Relaxed structures: Ru3RhAl4

Films of Ru3RhAl4 with (100) faces were cut to different thicknesses. Each has the bulk's composition, and bare surfaces. Indices refer to the conventional cell of the ordered crystal (I4/mmm). On the cubic axes of the simpler crystal in which Ru and Rh aren't told apart, (100) is of the type {110}. The in-plane lattice was held at the bulk's, and all atoms relaxed.

Ru3RhAl4 (I4/mmm), relaxed in r2SCAN+D3(BJ):
{"group": "I4/mmm", "cell": {"a": 4.189, "c": 11.892}, "sites": [["Al", "8g", 0, 0.5, 0.1254], ["Rh", "2b", 0, 0, 0.5], ["Ru", "2a", 0, 0, 0], ["Ru", "4e", 0, 0, 0.2494]]}

The (100) surface of Ru3RhAl4 (I4/mmm), 4.2 Å film, relaxed in r2SCAN:
16
Lattice="11.9475 0 0 0 4.2083 0 0 0 15.1" pbc="T T F"
Al 1.501 0 6.536
Al 10.446 0 6.536
Rh 0 2.104 6.493
Ru 2.993 2.104 6.51
Ru 5.974 2.104 6.528
Ru 8.955 2.104 6.51
Al 4.493 0 6.556
Al 7.455 0 6.556
Al 1.481 2.104 8.544
Al 10.467 2.104 8.544
Ru 0 0 8.572
Ru 2.981 0 8.59
Rh 5.974 0 8.607
Ru 8.967 0 8.59
Al 4.473 2.104 8.563
Al 7.475 2.104 8.563

The (100) surface of Ru3RhAl4 (I4/mmm), 4.2 Å film, relaxed in PBEsol:
16
Lattice="11.9213 0 0 0 4.2 0 0 0 15.1" pbc="T T F"
Al 1.498 0 6.481
Al 4.485 0 6.506
Al 7.437 0 6.506
Al 10.423 0 6.481
Rh 0 2.1 6.526
Ru 3 2.1 6.536
Ru 8.922 2.1 6.536
Ru 5.961 2.1 6.551
Ru 0 0 8.549
Ru 2.961 0 8.564
Rh 5.961 0 8.574
Ru 8.96 0 8.564
Al 1.476 2.1 8.594
Al 4.463 2.1 8.619
Al 7.459 2.1 8.619
Al 10.445 2.1 8.594

The (100) surface of Ru3RhAl4 (I4/mmm), 4.2 Å film, relaxed in r2SCAN+D3(BJ):
16
Lattice="11.8913 0 0 0 4.1895 0 0 0 15.1" pbc="T T F"
Al 1.492 0 6.528
Al 4.471 0 6.546
Al 7.42 0 6.546
Al 10.399 0 6.528
Rh 0 2.095 6.494
Ru 2.98 2.095 6.51
Ru 5.946 2.095 6.522
Ru 8.911 2.095 6.51
Ru 0 0 8.578
Ru 2.966 0 8.59
Rh 5.946 0 8.606
Ru 8.925 0 8.59
Al 1.475 2.095 8.554
Al 4.454 2.095 8.572
Al 7.438 2.095 8.572
Al 10.417 2.095 8.554

The (100) surface of Ru3RhAl4 (I4/mmm), 6.3 Å film, relaxed in r2SCAN:
24
Lattice="11.9475 0 0 0 4.2083 0 0 0 17.2" pbc="T T F"
Al 1.511 0 6.542
Al 4.475 0 6.52
Al 7.472 0 6.52
Al 10.436 0 6.542
Ru 2.997 2.104 6.505
Ru 5.974 2.104 6.528
Ru 8.951 2.104 6.505
Rh 0 2.104 6.563
Ru 0 0 8.6
Ru 2.998 0 8.6
Rh 5.974 0 8.6
Ru 8.95 0 8.6
Al 1.531 2.104 8.6
Al 4.469 2.104 8.6
Al 7.479 2.104 8.6
Al 10.417 2.104 8.6
Rh 0 2.104 10.637
Al 1.511 0 10.658
Al 4.475 0 10.68
Al 7.472 0 10.68
Al 10.436 0 10.658
Ru 2.997 2.104 10.695
Ru 5.974 2.104 10.672
Ru 8.951 2.104 10.695

The (100) surface of Ru3RhAl4 (I4/mmm), 6.3 Å film, relaxed in PBEsol:
24
Lattice="11.9213 0 0 0 4.2 0 0 0 17.2" pbc="T T F"
Al 1.504 0 6.52
Al 4.469 0 6.499
Al 7.452 0 6.499
Al 10.418 0 6.52
Ru 2.995 2.1 6.535
Ru 5.961 2.1 6.534
Ru 8.927 2.1 6.535
Rh 0 2.1 6.57
Ru 0 0 8.6
Ru 2.987 0 8.6
Rh 5.961 0 8.6
Ru 8.934 0 8.6
Al 1.513 2.1 8.6
Al 4.472 2.1 8.6
Al 7.45 2.1 8.6
Al 10.408 2.1 8.6
Rh 0 2.1 10.63
Al 1.504 0 10.68
Al 4.469 0 10.701
Al 7.452 0 10.701
Al 10.418 0 10.68
Ru 2.995 2.1 10.665
Ru 5.961 2.1 10.666
Ru 8.927 2.1 10.665

The (100) surface of Ru3RhAl4 (I4/mmm), 6.3 Å film, relaxed in r2SCAN+D3(BJ):
24
Lattice="11.8913 0 0 0 4.1895 0 0 0 17.2" pbc="T T F"
Al 1.503 0 6.538
Al 4.454 0 6.516
Al 7.437 0 6.516
Al 10.388 0 6.538
Ru 2.982 2.095 6.504
Ru 5.946 2.095 6.526
Ru 8.909 2.095 6.504
Rh 0 2.095 6.56
Ru 0 0 8.6
Ru 2.983 0 8.6
Rh 5.946 0 8.6
Ru 8.908 0 8.6
Al 1.522 2.095 8.6
Al 4.448 2.095 8.6
Al 7.443 2.095 8.6
Al 10.37 2.095 8.6
Rh 0 2.095 10.64
Al 1.503 0 10.662
Al 4.454 0 10.684
Al 7.437 0 10.684
Al 10.388 0 10.662
Ru 2.982 2.095 10.696
Ru 5.946 2.095 10.674
Ru 8.909 2.095 10.696

The (100) surface of Ru3RhAl4 (I4/mmm), 8.4 Å film, relaxed in r2SCAN:
32
Lattice="11.9475 0 0 0 4.2083 0 0 0 19.3" pbc="T T F"
Al 1.517 0 6.529
Al 4.489 0 6.54
Al 7.459 0 6.54
Al 10.43 0 6.529
Rh 0 2.104 6.526
Ru 3.007 2.104 6.491
Ru 5.974 2.104 6.526
Ru 8.941 2.104 6.491
Ru 0 0 8.605
Ru 2.99 0 8.622
Rh 5.974 0 8.647
Ru 8.957 0 8.622
Al 1.52 2.104 8.57
Al 4.468 2.104 8.592
Al 7.48 2.104 8.592
Al 10.427 2.104 8.57
Al 1.506 0 10.708
Al 4.453 0 10.73
Al 7.494 0 10.73
Al 10.441 0 10.708
Rh 0 2.104 10.653
Ru 2.984 2.104 10.678
Ru 5.974 2.104 10.695
Ru 8.964 2.104 10.678
Ru 0 0 12.774
Ru 2.967 0 12.809
Rh 5.974 0 12.774
Ru 8.98 0 12.809
Al 1.485 2.104 12.76
Al 4.457 2.104 12.771
Al 7.491 2.104 12.771
Al 10.463 2.104 12.76

The (100) surface of Ru3RhAl4 (I4/mmm), 8.4 Å film, relaxed in PBEsol:
32
Lattice="11.9213 0 0 0 4.2 0 0 0 19.3" pbc="T T F"
Al 1.508 0 6.502
Al 4.483 0 6.512
Al 7.438 0 6.512
Al 10.413 0 6.502
Rh 0 2.1 6.545
Ru 3.005 2.1 6.531
Ru 5.961 2.1 6.543
Ru 8.916 2.1 6.531
Ru 0 0 8.599
Ru 2.981 0 8.617
Rh 5.961 0 8.64
Ru 8.94 0 8.617
Al 1.506 2.1 8.586
Al 4.467 2.1 8.61
Al 7.454 2.1 8.61
Al 10.415 2.1 8.586
Al 1.493 0 10.69
Al 4.454 0 10.714
Al 7.467 0 10.714
Al 10.428 0 10.69
Rh 0 2.1 10.66
Ru 2.98 2.1 10.683
Ru 5.961 2.1 10.701
Ru 8.941 2.1 10.683
Ru 0 0 12.757
Ru 2.955 0 12.769
Rh 5.961 0 12.755
Ru 8.966 0 12.769
Al 1.478 2.1 12.788
Al 4.453 2.1 12.798
Al 7.468 2.1 12.798
Al 10.444 2.1 12.788

The (100) surface of Ru3RhAl4 (I4/mmm), 8.4 Å film, relaxed in r2SCAN+D3(BJ):
32
Lattice="11.8913 0 0 0 4.1895 0 0 0 19.3" pbc="T T F"
Al 1.508 0 6.529
Al 4.467 0 6.539
Al 7.424 0 6.539
Al 10.383 0 6.529
Rh 0 2.095 6.529
Ru 2.992 2.095 6.492
Ru 5.946 2.095 6.527
Ru 8.899 2.095 6.492
Ru 0 0 8.607
Ru 2.976 0 8.621
Rh 5.946 0 8.646
Ru 8.915 0 8.621
Al 1.513 2.095 8.574
Al 4.447 2.095 8.596
Al 7.445 2.095 8.596
Al 10.378 2.095 8.574
Al 1.499 0 10.704
Al 4.433 0 10.726
Al 7.459 0 10.726
Al 10.392 0 10.704
Rh 0 2.095 10.654
Ru 2.969 2.095 10.679
Ru 5.946 2.095 10.693
Ru 8.922 2.095 10.679
Ru 0 0 12.773
Ru 2.954 0 12.808
Rh 5.946 0 12.771
Ru 8.937 0 12.808
Al 1.478 2.095 12.761
Al 4.437 2.095 12.771
Al 7.454 2.095 12.771
Al 10.413 2.095 12.761

The (100) surface of Ru3RhAl4 (I4/mmm), 10.5 Å film, relaxed in r2SCAN:
40
Lattice="11.9475 0 0 0 4.2083 0 0 0 21.4" pbc="T T F"
Al 1.51 0 6.53
Al 4.483 0 6.526
Al 7.465 0 6.526
Al 10.437 0 6.53
Rh 0 2.104 6.534
Ru 2.999 2.104 6.515
Ru 5.974 2.104 6.519
Ru 8.949 2.104 6.515
Ru 0 0 8.612
Ru 2.988 0 8.618
Rh 5.974 0 8.625
Ru 8.96 0 8.618
Al 1.505 2.104 8.593
Al 4.475 2.104 8.592
Al 7.473 2.104 8.592
Al 10.442 2.104 8.593
Al 1.502 0 10.7
Al 4.467 0 10.7
Al 7.48 0 10.7
Al 10.446 0 10.7
Rh 0 2.104 10.7
Ru 2.992 2.104 10.7
Ru 5.974 2.104 10.7
Ru 8.956 2.104 10.7
Ru 0 0 12.788
Ru 2.988 0 12.782
Rh 5.974 0 12.775
Ru 8.96 0 12.782
Al 1.505 2.104 12.807
Al 4.475 2.104 12.808
Al 7.473 2.104 12.808
Al 10.442 2.104 12.807
Al 1.51 0 14.87
Al 4.483 0 14.874
Al 7.465 0 14.874
Al 10.437 0 14.87
Rh 0 2.104 14.866
Ru 2.999 2.104 14.885
Ru 5.974 2.104 14.881
Ru 8.949 2.104 14.885

The (100) surface of Ru3RhAl4 (I4/mmm), 10.5 Å film, relaxed in PBEsol:
40
Lattice="11.9213 0 0 0 4.2 0 0 0 21.4" pbc="T T F"
Al 1.503 0 6.51
Al 4.478 0 6.505
Al 7.443 0 6.505
Al 10.419 0 6.51
Ru 2.997 2.1 6.541
Ru 5.961 2.1 6.534
Ru 8.925 2.1 6.541
Rh 0 2.1 6.55
Ru 0 0 8.614
Ru 2.979 0 8.616
Rh 5.961 0 8.626
Ru 8.943 0 8.616
Al 1.497 2.1 8.602
Al 4.47 2.1 8.604
Al 7.451 2.1 8.604
Al 10.424 2.1 8.602
Al 1.497 0 10.7
Al 4.459 0 10.7
Al 7.462 0 10.7
Al 10.424 0 10.7
Rh 0 2.1 10.7
Ru 2.986 2.1 10.7
Ru 5.961 2.1 10.7
Ru 8.936 2.1 10.7
Ru 0 0 12.786
Ru 2.979 0 12.784
Rh 5.961 0 12.774
Ru 8.943 0 12.784
Al 1.497 2.1 12.798
Al 4.47 2.1 12.796
Al 7.451 2.1 12.796
Al 10.424 2.1 12.798
Rh 0 2.1 14.85
Al 1.503 0 14.89
Al 4.478 0 14.895
Al 7.443 0 14.895
Al 10.419 0 14.89
Ru 2.997 2.1 14.858
Ru 5.961 2.1 14.866
Ru 8.925 2.1 14.858

The (100) surface of Ru3RhAl4 (I4/mmm), 10.5 Å film, relaxed in r2SCAN+D3(BJ):
40
Lattice="11.8913 0 0 0 4.1895 0 0 0 21.4" pbc="T T F"
Al 1.502 0 6.534
Al 4.462 0 6.53
Al 7.429 0 6.53
Al 10.389 0 6.534
Rh 0 2.095 6.54
Ru 2.985 2.095 6.517
Ru 5.946 2.095 6.523
Ru 8.907 2.095 6.517
Ru 0 0 8.617
Ru 2.974 0 8.621
Rh 5.946 0 8.629
Ru 8.918 0 8.621
Al 1.499 2.095 8.599
Al 4.453 2.095 8.598
Al 7.438 2.095 8.598
Al 10.392 2.095 8.599
Al 1.496 0 10.7
Al 4.446 0 10.7
Al 7.446 0 10.7
Al 10.396 0 10.7
Rh 0 2.095 10.7
Ru 2.978 2.095 10.7
Ru 5.946 2.095 10.7
Ru 8.913 2.095 10.7
Ru 0 0 12.783
Ru 2.974 0 12.779
Rh 5.946 0 12.771
Ru 8.918 0 12.779
Al 1.499 2.095 12.801
Al 4.453 2.095 12.802
Al 7.438 2.095 12.802
Al 10.392 2.095 12.801
Al 1.502 0 14.866
Al 4.462 0 14.87
Al 7.429 0 14.87
Al 10.389 0 14.866
Rh 0 2.095 14.86
Ru 2.985 2.095 14.882
Ru 5.946 2.095 14.877
Ru 8.907 2.095 14.882
